Relaxed structures: amorphous Si77Zr18B5 oxynitride with 26% N

A learned potential made each cell by melting and quenching, and DFT then relaxed it at 0 K.

A cell of the glass, with its volume free (B2N16O47Si28Zr6), relaxed in r2SCAN+rVV10:
99
Lattice="11.2024 0 0 0 11.2024 0 0 0 11.2024" pbc="T T T"
O 4.355 0.072 0.006
Si 9.998 10.475 0.143
Si 2.932 10.614 0.386
N 9.438 0.85 0.521
B 10.401 1.891 0.642
O 11.019 7.033 0.56
O 8.061 4.249 0.735
Si 7.76 0.782 0.837
N 2.865 8.964 0.755
O 4.975 6.937 1.269
N 11.154 9.969 1.256
O 2.249 0.325 1.577
N 10.226 2.903 1.737
Si 3.85 8.043 1.805
Zr 0.754 8.056 1.858
N 7.427 2.021 2.037
Si 8.485 3.398 2.019
O 7.509 10.779 1.96
Si 0.906 10.925 2.244
O 7.653 7.028 2.266
Si 6.017 7.202 2.515
N 2.596 7.202 2.666
N 5.092 8.617 2.985
O 0.129 0.892 3.092
Si 11.178 2.564 3.105
Si 7.231 0.674 3.158
O 10.817 7.385 3.346
O 1.267 9.82 3.402
O 1.403 3.22 3.454
N 8.454 4.361 3.513
Si 7.754 5.977 3.58
O 6.09 6.028 3.706
O 3.384 4.755 3.811
N 5.796 0.203 3.865
O 3.748 2.176 3.934
Si 2.595 6.116 3.85
O 8.422 0.773 4.237
Si 5.137 9.791 4.249
Si 2.752 3.347 4.391
O 9.576 9.456 4.441
O 10.345 2.678 4.508
Si 9.878 7.864 4.55
N 3.605 10.611 4.472
Si 4.439 0.889 4.612
N 8.507 6.879 4.846
Zr 10.092 0.073 4.894
Si 2.066 10.144 4.855
Si 9.157 3.702 4.991
O 1.64 6.198 5.118
O 2.187 8.661 5.502
N 1.08 0.059 5.633
O 5.665 9.322 5.713
O 10.875 7.867 5.929
O 8.283 2.762 5.986
O 2.565 3.467 5.978
O 9.698 4.898 5.958
Si 1.277 7.474 6.092
O 4.723 1.202 6.156
Si 8.536 6.025 6.376
N 7.189 5.048 6.81
O 10.092 10.933 6.907
O 4.457 4.83 7.245
Si 0.542 11.101 7.202
Si 7.623 3.416 7.343
Si 3.142 3.871 7.5
O 8.933 7.132 7.474
O 5.63 7.141 7.6
O 1.609 7.168 7.598
Si 4.987 1.661 7.66
O 6.335 2.51 7.703
Zr 5.369 9.022 7.745
Si 5.823 5.547 7.786
Zr 9.897 8.825 7.906
O 0.765 9.627 7.868
O 3.719 2.489 8.163
O 0.854 1.05 8.324
O 3.515 9.071 8.347
N 1.999 4.452 8.523
O 8.249 9.708 8.516
O 5.092 0.31 8.579
O 8.534 3.503 8.649
Zr 1.908 8.384 9.173
O 6.284 5.179 9.288
B 2.059 5.469 9.314
O 10.861 7.936 9.435
N 5.987 9.38 9.784
Si 0.686 0.621 9.879
O 10.26 5.221 9.932
O 10.669 10.725 9.864
O 2.167 6.536 10.05
Si 7.589 9.89 9.999
Zr 8.17 4.938 10.071
Si 5.501 10.993 10.104
O 1.97 10.853 10.256
Si 10.168 6.748 10.4
O 8.555 6.933 10.405
N 7.054 0.339 10.557
O 0.36 1.748 11.04
O 8.749 9.49 11.085

A cell of the glass, with its volume free (BN17O46Si28Zr7), relaxed in r2SCAN+rVV10:
99
Lattice="11.0917 0 0 0 11.0917 0 0 0 11.0917" pbc="T T T"
Si 2.997 5.993 0.085
Si 2.201 10.694 0.232
Si 4.717 1.574 0.304
O 10.186 2.321 0.283
N 3.682 0.289 0.591
O 0.957 0.553 0.634
N 9.435 9.175 0.659
O 4.067 3.1 0.791
O 6.63 8.337 0.793
N 1.951 9.097 0.923
N 4.01 7.055 0.992
O 2.217 5.105 1.214
O 10.447 4.818 1.264
O 5.845 1.156 1.425
Si 10.962 1.469 1.425
Si 8.835 5.192 1.377
Si 8.151 8.3 1.385
O 8.553 6.749 1.614
Si 5.368 7.814 1.703
Si 3.003 8.191 1.92
O 9.805 0.495 2.064
Si 9.728 9.972 2.195
Zr 2.503 3.609 2.43
N 4.407 9.084 2.422
Zr 4.588 0.038 2.492
N 0.616 2.498 2.548
O 8.147 4.297 2.535
O 8.313 9.254 2.732
O 3.155 1.505 2.948
O 6.079 7.023 2.936
O 2.267 7.324 3.093
O 10.934 9.594 3.209
O 4.026 4.193 3.598
Si 7.924 4.173 4.149
N 1.252 4.777 4.221
Si 1.694 6.433 4.332
Zr 0.023 3.079 4.361
O 6.452 3.523 4.461
Si 3.032 1.141 4.555
O 8.025 5.689 4.712
N 2.678 10.583 4.706
O 4.744 1.335 4.781
N 9.047 3.114 4.835
Zr 6.742 7.185 4.757
Si 5.017 4.118 4.863
Zr 0.602 9.439 5.048
O 0.696 7.478 5.057
O 7.562 8.908 5.146
O 2.005 2.239 5.184
O 7.487 0.954 5.286
O 10.573 1.246 5.494
O 5.412 5.632 5.46
O 2.912 6.182 5.456
Si 8.867 1.69 5.736
Si 5.947 0.884 5.868
O 4.854 7.944 5.852
O 10.011 9.613 6.033
O 5.554 10.449 6.048
O 4.182 3.577 6.139
Zr 2.279 4.153 6.212
Zr 3.761 9.714 6.251
Si 4.281 6.505 6.352
Si 8.541 9.062 6.399
O 8.567 7.511 6.937
N 0.259 3.361 7.01
O 1.696 9.426 7.02
O 5.917 1.74 7.227
Si 10.905 1.723 7.157
N 9.215 1.418 7.454
O 7.914 10.069 7.495
O 3.43 0.011 7.68
O 0.84 0.733 7.899
N 4.139 6.162 7.913
N 1.842 5.133 7.979
O 10.187 5.8 8.141
Si 1.939 10.632 8.14
Si 0.261 4.628 8.241
Si 8.856 6.725 8.329
Si 8.534 0.153 8.423
B 3.131 5.475 8.582
O 7.571 5.815 8.677
Si 6.351 1.977 8.769
O 7.261 3.312 8.785
O 7.267 0.73 9.27
O 9.613 10.508 9.389
O 8.793 7.891 9.473
O 0.064 4.015 9.738
Si 7.358 4.615 9.738
N 2.028 10.044 9.725
O 0.073 8.361 9.845
N 5.065 2.262 9.861
N 3.425 4.89 9.955
Si 9.744 9.046 10.105
O 2.099 7.025 10.287
Si 1.554 8.529 10.416
Si 4.627 3.855 10.453
O 5.992 4.722 10.62
N 8.599 4.554 10.875
Si 10.182 3.885 10.997

A cell of the glass, with its volume free (B2N16O47Si27Zr7), relaxed in r2SCAN+rVV10:
99
Lattice="10.6702 0 0 0 10.6702 0 0 0 10.6702" pbc="T T T"
O 8.022 2.833 0.212
O 3.8 9.718 0.217
O 2.168 3.493 0.389
O 6.293 7.359 0.389
O 8.852 6.644 0.527
O 9.15 9.238 0.528
Si 8.807 1.511 0.629
Si 10.392 6.47 0.908
Si 0.992 0.831 1.108
Zr 4.986 5.893 1.051
O 10.329 1.754 1.154
O 5.673 0.424 1.333
N 1.138 9.845 1.3
O 10.589 4.947 1.46
O 8.237 0.569 1.852
Si 8.75 9.706 2.038
N 4.414 4.138 2.094
O 1.944 1.601 2.183
O 0.036 7.395 2.228
Zr 2.288 3.942 2.32
O 4.373 7.259 2.334
O 7.77 8.594 2.625
Si 0.848 8.836 2.602
Si 9.966 4.216 2.826
Si 5.429 0.723 2.906
O 8.536 3.433 2.879
O 3.873 0.333 3.325
O 2.393 5.728 3.278
O 0.566 3.538 3.441
Si 5.411 3.762 3.381
N 10.041 9.516 3.357
N 5.973 2.181 3.546
Si 3.32 7.008 3.517
Si 2.487 1.106 3.637
N 6.643 4.975 3.647
N 2.219 8.377 3.622
O 9.166 5.421 3.711
B 7.996 4.337 3.904
Zr 8.868 7.438 3.865
O 6.271 10.414 3.972
O 2.847 2.642 4.071
N 1.434 0.157 4.583
O 9.246 1.099 4.756
O 4.542 6.872 4.796
O 6.979 7.361 4.818
Si 10.319 10.595 4.767
O 4.629 4.203 4.858
Si 5.996 5.946 4.928
Si 2.324 9.353 5.023
Zr 7.263 1.467 5.136
O 8.113 3.687 5.245
Zr 5.721 8.996 5.306
O 10.005 7.378 5.42
Si 3.47 3.223 5.479
N 3.843 9.456 5.869
O 3.955 1.907 6.215
O 2.318 4.084 6.181
O 9.989 9.772 6.161
N 1.613 8.622 6.373
N 6.55 5.466 6.512
O 6.795 10.332 6.519
Si 10.659 8.311 6.573
N 6.485 2.43 6.717
Si 7.343 3.887 6.743
O 6.056 8.212 7.401
Si 2.939 9.118 7.359
O 0.152 3.613 7.69
Si 1.8 3.977 7.728
Si 6.216 6.568 7.783
O 10.436 7.422 7.916
Zr 4.833 1.84 8.052
Si 6.7 9.708 8.076
N 8.313 3.87 8.228
O 2.805 10.499 8.222
B 9.744 4.182 8.34
O 4.782 6.061 8.324
N 1.916 5.583 8.36
N 2.859 2.907 8.484
N 2.991 8.047 8.665
O 8.146 9.284 8.668
O 7.482 6.643 8.789
Si 0.491 6.347 8.873
Si 3.311 6.431 8.945
N 5.732 0.001 9.055
O 5.878 3.179 9.162
O 10.044 5.209 9.22
O 0.118 9.651 9.18
Si 7.304 3.647 9.67
Si 9.3 9.857 9.68
O 8.9 0.744 9.878
Zr 2.061 9.504 9.918
Si 2.684 2.371 10.036
O 1.658 1.069 10.3
O 4.135 1.602 10.272
Si 7.466 6.526 10.403
O 0.706 7.003 10.396
O 3.476 6.068 10.522
Si 4.907 0.144 10.574
O 6.904 4.986 10.606

A cell of the glass, with its volume free (B2N16O45Si27Zr6), relaxed in r2SCAN+rVV10:
96
Lattice="10.7731 0 0 0 10.7731 0 0 0 10.7731" pbc="T T T"
O 6.714 2.702 0.088
Si 3.176 2.37 0.214
N 10.442 3.992 0.288
O 2.687 3.93 0.356
Si 4.864 9.807 0.558
O 10.125 10.133 0.624
Zr 6.194 6.447 0.731
O 7.933 5.1 0.845
O 10.056 6.709 1.039
Si 6.92 3.802 1.234
Si 9.659 5.093 1.183
Si 0.863 10.057 1.222
N 2.905 6.197 1.391
O 5.605 0.126 1.549
N 5.505 4.67 1.621
N 3.881 8.849 1.561
N 0.976 8.384 1.83
N 3.567 1.998 1.919
Si 2.572 7.758 1.907
B 10.449 7.606 1.984
O 7.205 7.47 2.053
O 7.784 2.983 2.307
N 1.344 0.228 2.546
Zr 3.506 4.473 2.576
Si 4.851 1.051 2.671
O 9.875 4.815 2.776
N 1.546 3.341 2.925
Si 2.065 1.74 2.967
O 9.856 7.952 3.14
Si 4.15 9.032 3.249
O 5.754 2.084 3.57
Si 7.067 7.967 3.58
O 2.809 8.107 3.594
Si 0.295 4.176 3.68
O 5.383 8.096 3.688
O 7.52 9.527 3.71
Si 7.289 2.691 3.798
N 4.211 10.614 3.765
Zr 0.576 9.173 3.997
O 4.072 5.367 4.209
O 1.083 5.458 4.371
N 8.28 1.496 4.478
O 2.736 1.707 4.538
O 7.493 4.117 4.61
O 9.89 10.242 4.612
Si 8.321 10.555 4.679
N 7.081 6.807 4.828
O 10.254 3.375 4.864
Si 3.422 0.392 5.191
Si 8.052 5.531 5.352
O 9.607 5.949 5.43
Zr 4.985 6.678 5.391
O 0.654 7.904 5.455
Si 9.321 2.296 5.598
Si 0.41 6.325 5.575
O 2.087 10.363 5.85
O 4.33 8.473 6.051
O 7.748 10.284 6.163
O 4.547 0.291 6.383
O 10.387 1.384 6.401
O 8.219 2.689 6.782
O 7.734 5.246 6.927
O 1.154 5.985 6.977
O 4.892 6.011 7.236
Si 4.485 9.588 7.195
B 1.995 10.268 7.271
Si 7.688 3.888 7.789
Zr 7.618 0.055 8.013
Si 10.736 1.374 7.977
O 5.841 9.28 8.094
N 3.06 9.771 8.092
N 1.074 0.107 8.218
N 6.105 3.959 8.471
Si 0.682 6.381 8.484
O 0.246 2.827 8.584
O 9.437 0.664 8.723
O 6.299 1.297 8.708
O 10.237 5.384 8.736
Si 5.501 5.567 8.653
O 0.229 7.911 8.691
O 8.579 3.595 9.082
N 8.189 9.154 9.123
Si 6.719 8.363 9.242
N 6.579 6.693 9.365
Si 5.864 2.619 9.493
Si 10.13 3.926 9.47
O 1.892 6.043 9.52
Zr 10.201 9.543 9.477
Si 2.512 10.669 9.528
O 4.335 2.526 9.909
O 4.39 5.601 9.921
O 4.053 10.603 10.232
O 2.126 1.383 10.267
Si 2.893 5.47 10.605
O 1.633 9.709 10.55
O 5.936 8.751 10.687

A cell of the glass, with its volume free (B2N16O47Si28Zr6), relaxed in r2SCAN+rVV10:
99
Lattice="10.8784 0 0 0 10.8784 0 0 0 10.8784" pbc="T T T"
Si 7.391 5.051 0.371
Zr 0.407 5.614 0.377
N 8.834 1.359 0.486
Si 7.227 1.937 0.549
O 3.252 7.613 0.501
Si 2.618 3.301 0.649
O 2.262 4.885 0.594
O 10.312 3.913 0.728
N 4.17 2.528 0.846
N 3.844 10.566 0.807
O 8.129 8.144 1.025
O 5.64 8.383 0.96
Si 4.08 8.841 1.149
O 10.079 9.78 1.185
O 10.778 7.22 1.4
Si 9.774 0.457 1.525
O 0.295 1.253 1.486
Si 9.745 8.348 1.826
O 7.034 5.242 1.922
Si 6.818 8.731 2.006
N 6.652 2.123 2.141
O 6.878 10.333 2.106
O 2.002 3.009 2.159
Si 4.972 2.517 2.383
Si 3.62 10.802 2.555
Si 1.255 1.709 2.672
N 3.804 9.115 2.813
O 2.161 0.442 2.985
O 9.25 0.528 3.034
Si 6.447 0.679 3.115
N 4.745 0.982 3.215
O 4.907 3.838 3.28
O 6.949 8.056 3.416
O 9.509 8.317 3.393
O 8.588 3.782 3.678
Zr 6.72 4.488 3.909
O 0.514 2.153 4.089
B 8.695 0.904 4.236
O 0.598 5.473 4.333
O 2.164 7.623 4.355
Si 3.44 8.629 4.392
N 7.308 0.651 4.545
Zr 10.219 3.912 4.665
Zr 8.331 7.627 4.899
O 6.458 6.248 5.042
B 10.867 1.149 5.059
O 3.156 10.026 5.117
Si 1.086 6.759 5.178
O 4.684 8.083 5.242
N 9.502 1.313 5.337
O 0.852 0.207 5.422
O 8.837 5.662 5.565
O 10.603 7.609 5.745
O 6.453 3.643 5.792
Si 5.313 6.84 6.035
Si 2.342 0.11 6.089
O 4.089 5.804 6.285
O 3.14 1.458 6.422
N 7.938 8.941 6.409
Zr 7.856 0.201 6.553
O 10.289 3.944 6.628
N 1.575 6.574 6.853
Si 9.195 5.047 7.054
Si 6.568 3.645 7.383
Si 0.092 7.277 7.378
Si 2.95 5.746 7.466
O 2.101 10.207 7.478
O 0.747 1.798 7.571
N 6.004 7.243 7.593
O 2.606 4.202 7.724
O 6.487 2.026 7.829
O 7.982 4.341 7.831
Si 6.964 8.694 7.819
O 9.825 6.26 7.949
O 9.172 0.583 7.99
N 6.329 10.289 7.978
Zr 2.535 2.331 8.166
O 0.046 8.651 8.197
O 5.506 4.536 8.272
Si 10.494 1.251 8.584
Si 1.187 9.7 8.691
Si 5.885 0.798 8.787
Si 5.44 6.11 8.836
N 3.712 6.45 8.891
O 4.193 1.081 9.132
O 7.854 8.351 9.212
O 0.434 0.063 9.419
O 10.118 2.611 9.39
O 2.28 8.906 9.558
O 1.194 6.595 9.719
Si 2.644 7.351 9.884
O 2.116 2.567 10.181
N 6.451 6.193 10.238
Si 7.785 7.278 10.384
N 6.161 1.013 10.471
N 7.718 3.474 10.742
Si 4.462 1.048 10.833
Si 9.368 2.895 10.777
O 8.803 6.017 10.771

A cell of the glass, with its volume free (B2N16O45Si27Zr6), relaxed in r2SCAN+rVV10:
96
Lattice="10.6643 0 0 0 10.6643 0 0 0 10.6643" pbc="T T T"
O 2.126 0.222 0.131
O 6.819 9.567 0.11
O 7.449 2.809 0.157
O 0.121 7.121 0.641
Si 3.157 7.602 0.642
O 5.976 7.352 0.74
O 8.621 0.604 0.86
Si 2.585 1.563 0.881
O 1.326 2.543 1.174
Zr 10.363 3.628 1.243
O 6.127 4.845 1.161
Si 7.805 1.877 1.441
O 3.805 6.358 1.427
O 2.244 8.465 1.64
Si 5.382 6.17 1.726
O 6.339 1.421 1.964
O 3.32 1.122 2.242
Si 10.342 6.851 2.172
O 8.759 7.201 2.189
O 3.775 3.779 2.327
O 10.634 5.251 2.325
N 8.881 2.696 2.439
Zr 4.869 2.027 3.016
Si 1.952 8.568 3.233
B 3.039 4.032 3.343
N 0.44 7.811 3.445
N 5.528 6.32 3.516
Zr 7.534 7.504 3.675
O 3.207 7.82 3.914
O 1.908 10.069 3.863
O 5.814 3.572 3.988
N 5.841 8.924 4.036
O 7.684 0.336 4.157
Zr 8.824 1.975 4.416
Si 4.713 7.719 4.445
O 0.153 1.358 4.535
N 2.441 4.066 4.501
Si 6.247 5.042 4.594
N 7.848 5.605 4.631
O 8.797 8.394 4.796
Si 6.356 10.341 4.83
O 5.264 0.998 4.851
Si 10.361 8.025 5.024
Si 1.16 0.149 5.104
O 9.859 3.841 5.08
Zr 1.081 3.146 5.595
O 7.525 2.766 5.689
Si 9.14 5.235 5.705
N 0.219 9.531 5.826
N 10.368 6.512 5.864
O 4.541 7.456 6.047
N 2.049 1.187 6.13
O 5.58 4.82 6.086
Zr 5.636 2.749 6.176
O 6.643 9.935 6.393
O 8.96 0.798 6.643
O 6.925 7.235 6.632
Si 9.811 10.096 7.045
Si 0.706 6.098 7.216
N 0.781 4.337 7.262
O 8.774 5.001 7.289
Si 7.217 8.72 7.316
N 2.22 6.712 7.393
Si 5.43 7.123 7.379
O 8.809 8.895 7.491
Si 2.592 1.293 7.704
O 6.397 1.761 7.678
Si 7.966 1.473 7.843
O 3.896 2.385 7.812
O 8.761 2.732 8.384
O 3.104 10.579 8.387
O 10.6 10.566 8.387
O 4.64 6.184 8.456
N 6.05 8.343 8.542
O 1.502 2.101 8.646
Si 3.029 5.952 8.569
Si 9.024 4.291 8.743
O 10.588 6.602 8.667
Si 1.135 3.706 8.803
O 7.933 0.297 8.951
N 2.729 4.373 9.182
Si 3.959 3.214 9.303
B 10.66 9.667 9.423
O 5.435 3.839 9.451
N 1.202 8.906 9.57
O 7.826 4.994 9.659
Si 2.672 9.788 9.737
N 10.427 4.073 9.799
Si 0.75 7.308 9.854
O 2.336 6.715 10.113
Si 5.713 8.517 10.214
O 9.552 9.336 10.171
Si 6.675 4.166 10.437
N 3.982 8.777 10.367
Si 8.213 10.254 10.354
O 3.713 2.221 10.547
